Relaxed structures from a DFT study of SiFN(CH3)2 adsorbed on Si-terminated hexagonal MoSi2(10-11)

They can include metastable forms and reference structures, such as a clean host or a free molecule. Learned potentials proposed many of the starting structures, and made any amorphous part.

A slab (C2FH6Mo18NSi43), relaxed in rev-vdW-DF2 with the first 27 atoms held:
71
Lattice="10.3614 0 0 -1.1248 10.3002 0 0 0 25" pbc="T T F"
Si 4.466 0.665 6
Si 9.451 2.389 6.018
Si 7.545 4.098 6
Si 2.169 5.822 6.018
Si 0.262 7.532 6
Si 5.248 9.255 6.018
Si 1.502 1.751 6.596
Si 4.58 5.184 6.596
Si 7.659 8.617 6.596
Si 7.383 1.099 7.139
Mo 5.476 2.832 7.148
Si 0.1 4.532 7.139
Mo 8.555 6.265 7.148
Si 3.179 7.965 7.139
Mo 1.273 9.699 7.148
Mo 9.818 0.487 7.717
Mo 2.536 3.92 7.717
Mo 5.614 7.354 7.717
Si 3.408 1.566 8.296
Mo 8.417 3.292 8.287
Si 6.487 4.999 8.296
Mo 1.134 6.726 8.287
Si -0.796 8.433 8.296
Mo 4.213 10.159 8.287
Si 0.491 2.657 8.839
Si 3.57 6.09 8.839
Si 6.649 9.524 8.839
Si 4.45 3.804 9.348
Si 1.391 0.376 9.367
Si 6.373 2.1 9.426
Si 9.433 5.522 9.422
Si 7.554 7.233 9.362
Si 2.16 8.974 9.415
Si 8.774 1.479 10.068
Si 1.479 4.91 10.077
Si 4.561 8.333 10.072
Mo 2.344 2.557 10.484
Mo 5.431 5.968 10.537
Mo 8.503 9.428 10.473
Si 4.282 0.827 10.567
Si 0.076 7.709 10.568
Si 7.334 4.247 10.704
Mo 6.711 0.169 11.189
Mo 9.787 3.635 11.164
Mo 2.487 7.074 11.156
Mo 5.199 3.003 11.6
Mo 8.361 6.522 11.604
Mo 1.06 9.921 11.607
Si 0.31 1.293 11.83
Si 3.365 4.714 11.834
Si 6.489 8.164 11.774
Si 0.383 5.848 12.215
Si 3.459 9.294 12.235
Si 7.624 2.312 12.36
Si 3.151 1.713 12.82
Si 1.507 3.483 12.838
Si 4.418 6.964 12.813
Si -0.925 8.601 12.819
Si 7.707 10.288 12.802
Si 6.417 5.709 12.996
Si 5.774 3.615 13.873
N 7.376 2.719 14.304
H 8.72 4.362 14.37
H 6.277 0.916 14.602
C 8.464 3.479 14.97
C 7.043 1.514 15.117
H 9.354 2.836 15.06
H 7.944 0.898 15.255
F 5.043 3.671 15.32
H 8.135 3.794 15.972
H 6.66 1.835 16.097

A slab (C2FH6Mo18NSi43), relaxed in rev-vdW-DF2 with the first 27 atoms held:
71
Lattice="10.3614 0 0 -1.1248 10.3002 0 0 0 25" pbc="T T F"
Si 4.466 0.665 6
Si 9.451 2.389 6.018
Si 7.545 4.098 6
Si 2.169 5.822 6.018
Si 0.262 7.532 6
Si 5.248 9.255 6.018
Si 1.502 1.751 6.596
Si 4.58 5.184 6.596
Si 7.659 8.617 6.596
Si 7.383 1.099 7.139
Mo 5.476 2.832 7.148
Si 0.1 4.532 7.139
Mo 8.555 6.265 7.148
Si 3.179 7.965 7.139
Mo 1.273 9.699 7.148
Mo 9.818 0.487 7.717
Mo 2.536 3.92 7.717
Mo 5.614 7.354 7.717
Si 3.408 1.566 8.296
Mo 8.417 3.292 8.287
Si 6.487 4.999 8.296
Mo 1.134 6.726 8.287
Si -0.796 8.433 8.296
Mo 4.213 10.159 8.287
Si 0.491 2.657 8.839
Si 3.57 6.09 8.839
Si 6.649 9.524 8.839
Si 1.39 0.372 9.373
Si 6.363 2.091 9.421
Si 4.47 3.804 9.364
Si 9.44 5.528 9.438
Si 7.546 7.232 9.37
Si 2.166 8.971 9.428
Si 8.776 1.474 10.084
Si 1.484 4.918 10.082
Si 4.574 8.349 10.08
Mo 2.315 2.564 10.5
Mo 5.457 5.988 10.481
Mo 8.5 9.413 10.479
Si 4.264 0.841 10.574
Si 7.331 4.206 10.579
Si 0.081 7.715 10.564
Mo 6.698 0.193 11.18
Mo 2.533 7.064 11.177
Mo 9.757 3.652 11.255
Mo 5.248 3.044 11.581
Mo 8.373 6.468 11.632
Mo 1.049 9.921 11.613
Si 0.291 1.279 11.837
Si 3.369 4.685 11.825
Si 6.488 8.144 11.828
Si 0.472 5.927 12.224
Si 3.441 9.317 12.237
Si 7.624 2.266 12.384
Si 3.227 1.734 12.828
Si 6.1 5.123 12.799
Si 4.607 6.971 12.84
Si 9.394 8.591 12.834
Si 7.652 10.252 12.801
Si 1.496 3.484 12.879
Si 8.585 4.548 13.379
N 7.907 2.908 14.207
H 9.959 2.331 14.442
H 5.816 3.216 14.545
F 9.209 5.132 14.774
C 9.023 2.333 15.014
C 6.711 2.896 15.092
H 8.777 1.3 15.298
H 6.545 1.868 15.451
H 9.159 2.945 15.918
H 6.884 3.56 15.953

A slab (C2FH6Mo18NSi43), relaxed in rev-vdW-DF2 with the first 27 atoms held:
71
Lattice="10.3614 0 0 -1.1248 10.3002 0 0 0 25" pbc="T T F"
Si 4.466 0.665 6
Si 9.451 2.389 6.018
Si 7.545 4.098 6
Si 2.169 5.822 6.018
Si 0.262 7.532 6
Si 5.248 9.255 6.018
Si 1.502 1.751 6.596
Si 4.58 5.184 6.596
Si 7.659 8.617 6.596
Si 7.383 1.099 7.139
Mo 5.476 2.832 7.148
Si 0.1 4.532 7.139
Mo 8.555 6.265 7.148
Si 3.179 7.965 7.139
Mo 1.273 9.699 7.148
Mo 9.818 0.487 7.717
Mo 2.536 3.92 7.717
Mo 5.614 7.354 7.717
Si 3.408 1.566 8.296
Mo 8.417 3.292 8.287
Si 6.487 4.999 8.296
Mo 1.134 6.726 8.287
Si -0.796 8.433 8.296
Mo 4.213 10.159 8.287
Si 0.491 2.657 8.839
Si 3.57 6.09 8.839
Si 6.649 9.524 8.839
Si 1.391 0.369 9.373
Si 6.368 2.099 9.418
Si 4.475 3.803 9.373
Si 9.452 5.526 9.422
Si 7.536 7.249 9.36
Si 2.156 8.965 9.428
Si 8.775 1.471 10.073
Si 1.495 4.908 10.059
Si 4.56 8.341 10.076
Mo 2.345 2.557 10.485
Mo 5.453 5.984 10.501
Mo 8.504 9.415 10.48
Si 4.268 0.826 10.575
Si 7.35 4.268 10.603
Si 0.069 7.7 10.606
Mo 9.778 3.625 11.142
Mo 6.699 0.193 11.172
Mo 2.509 7.046 11.168
Mo 5.251 3.023 11.609
Mo 1.057 9.92 11.613
Mo 8.354 6.498 11.672
Si 0.321 1.289 11.85
Si 3.363 4.684 11.834
Si 6.465 8.162 11.817
Si 7.669 2.375 12.204
Si 0.427 5.79 12.207
Si 3.446 9.292 12.238
Si 8.778 0.058 12.815
Si 3.212 1.734 12.823
Si 4.536 6.954 12.802
Si 9.376 8.675 12.84
Si 1.467 3.46 12.862
Si 5.985 5.061 12.897
Si 8.119 5.85 14.041
F 8.856 4.504 14.594
H 6.607 8.161 14.641
N 7.806 6.661 15.52
C 6.94 7.823 15.63
H 7.469 8.661 16.118
H 6.042 7.58 16.227
H 8.932 5.324 16.712
C 8.27 6.189 16.821
H 8.819 6.994 17.339
H 7.413 5.901 17.455

A slab (C2FH6Mo18NSi43), relaxed in rev-vdW-DF2 with the first 27 atoms held:
71
Lattice="10.3614 0 0 -1.1248 10.3002 0 0 0 25" pbc="T T F"
Si 4.466 0.665 6
Si 9.451 2.389 6.018
Si 7.545 4.098 6
Si 2.169 5.822 6.018
Si 0.262 7.532 6
Si 5.248 9.255 6.018
Si 1.502 1.751 6.596
Si 4.58 5.184 6.596
Si 7.659 8.617 6.596
Si 7.383 1.099 7.139
Mo 5.476 2.832 7.148
Si 0.1 4.532 7.139
Mo 8.555 6.265 7.148
Si 3.179 7.965 7.139
Mo 1.273 9.699 7.148
Mo 9.818 0.487 7.717
Mo 2.536 3.92 7.717
Mo 5.614 7.354 7.717
Si 3.408 1.566 8.296
Mo 8.417 3.292 8.287
Si 6.487 4.999 8.296
Mo 1.134 6.726 8.287
Si -0.796 8.433 8.296
Mo 4.213 10.159 8.287
Si 0.491 2.657 8.839
Si 3.57 6.09 8.839
Si 6.649 9.524 8.839
Si 1.394 0.371 9.356
Si 6.357 2.105 9.427
Si 4.455 3.808 9.383
Si 9.449 5.532 9.42
Si 7.545 7.233 9.375
Si 2.167 8.948 9.406
Si 8.747 1.477 10.035
Si 1.509 4.907 10.089
Si 4.576 8.345 10.096
Mo 2.37 2.534 10.543
Mo 5.421 5.989 10.482
Mo 8.478 9.429 10.502
Si 4.248 0.83 10.578
Si 7.359 4.275 10.58
Si 0.063 7.677 10.562
Mo 9.792 3.633 11.138
Mo 6.689 0.197 11.194
Mo 2.507 7.048 11.196
Mo 5.364 3.046 11.63
Mo 8.338 6.481 11.607
Mo 1.006 9.866 11.577
Si 0.189 1.252 11.806
Si 3.418 4.665 11.874
Si 6.47 8.144 11.877
Si 7.771 2.426 12.205
Si 0.367 5.861 12.237
Si 3.42 9.275 12.217
Si 1.375 3.522 12.831
Si 6.297 5.184 12.835
Si 4.599 6.903 12.841
Si 9.357 8.562 12.815
Si 8.74 0.022 12.89
Si 2.413 1.46 13.043
Si 5.313 1.312 13.404
N 3.663 1.373 14.473
F 6.249 1.098 14.736
H 3.987 3.467 14.688
H 2.172 9.591 14.744
C 3.725 2.605 15.316
C 3.413 0.195 15.356
H 2.744 2.776 15.783
H 2.49 0.353 15.933
H 4.264 0.078 16.041
H 4.493 2.474 16.092

A slab (C2FH6Mo18NSi43), relaxed in rev-vdW-DF2 with the first 27 atoms held:
71
Lattice="10.3614 0 0 -1.1248 10.3002 0 0 0 25" pbc="T T F"
Si 4.466 0.665 6
Si 9.451 2.389 6.018
Si 7.545 4.098 6
Si 2.169 5.822 6.018
Si 0.262 7.532 6
Si 5.248 9.255 6.018
Si 1.502 1.751 6.596
Si 4.58 5.184 6.596
Si 7.659 8.617 6.596
Si 7.383 1.099 7.139
Mo 5.476 2.832 7.148
Si 0.1 4.532 7.139
Mo 8.555 6.265 7.148
Si 3.179 7.965 7.139
Mo 1.273 9.699 7.148
Mo 9.818 0.487 7.717
Mo 2.536 3.92 7.717
Mo 5.614 7.354 7.717
Si 3.408 1.566 8.296
Mo 8.417 3.292 8.287
Si 6.487 4.999 8.296
Mo 1.134 6.726 8.287
Si -0.796 8.433 8.296
Mo 4.213 10.159 8.287
Si 0.491 2.657 8.839
Si 3.57 6.09 8.839
Si 6.649 9.524 8.839
Si 1.417 0.352 9.353
Si 6.356 2.106 9.436
Si 4.463 3.799 9.371
Si 9.441 5.554 9.414
Si 7.545 7.237 9.379
Si 2.166 8.95 9.428
Si 8.719 1.47 10.054
Si 1.477 4.911 10.082
Si 4.57 8.358 10.093
Mo 5.429 5.991 10.468
Mo 8.511 9.439 10.483
Si 4.3 0.823 10.576
Mo 2.307 2.549 10.551
Si 7.342 4.26 10.591
Si 0.089 7.676 10.61
Mo 9.751 3.635 11.054
Mo 6.737 0.188 11.237
Mo 2.522 7.037 11.199
Si 0.309 1.252 11.595
Mo 5.268 3.064 11.617
Mo 8.355 6.48 11.611
Mo 1.081 9.89 11.618
Si 3.417 4.702 11.769
Si 6.459 8.096 11.822
Si 0.399 5.732 12.261
Si 3.479 9.273 12.258
Si 7.653 2.489 12.366
Si 3.34 1.691 12.795
Si 6.288 5.19 12.796
Si 4.544 6.843 12.84
Si -0.912 8.524 12.821
Si 7.697 10.205 12.796
Si 1.213 3.401 12.949
Si 10.018 1.781 13.899
H 9.052 4.587 14.217
N 8.334 2.576 14.254
H 7.309 0.76 14.756
C 8.527 3.907 14.898
H 7.549 4.343 15.148
C 7.47 1.766 15.166
H 6.495 2.269 15.253
F 0.065 1.298 15.398
H 9.108 3.772 15.825
H 7.947 1.686 16.153
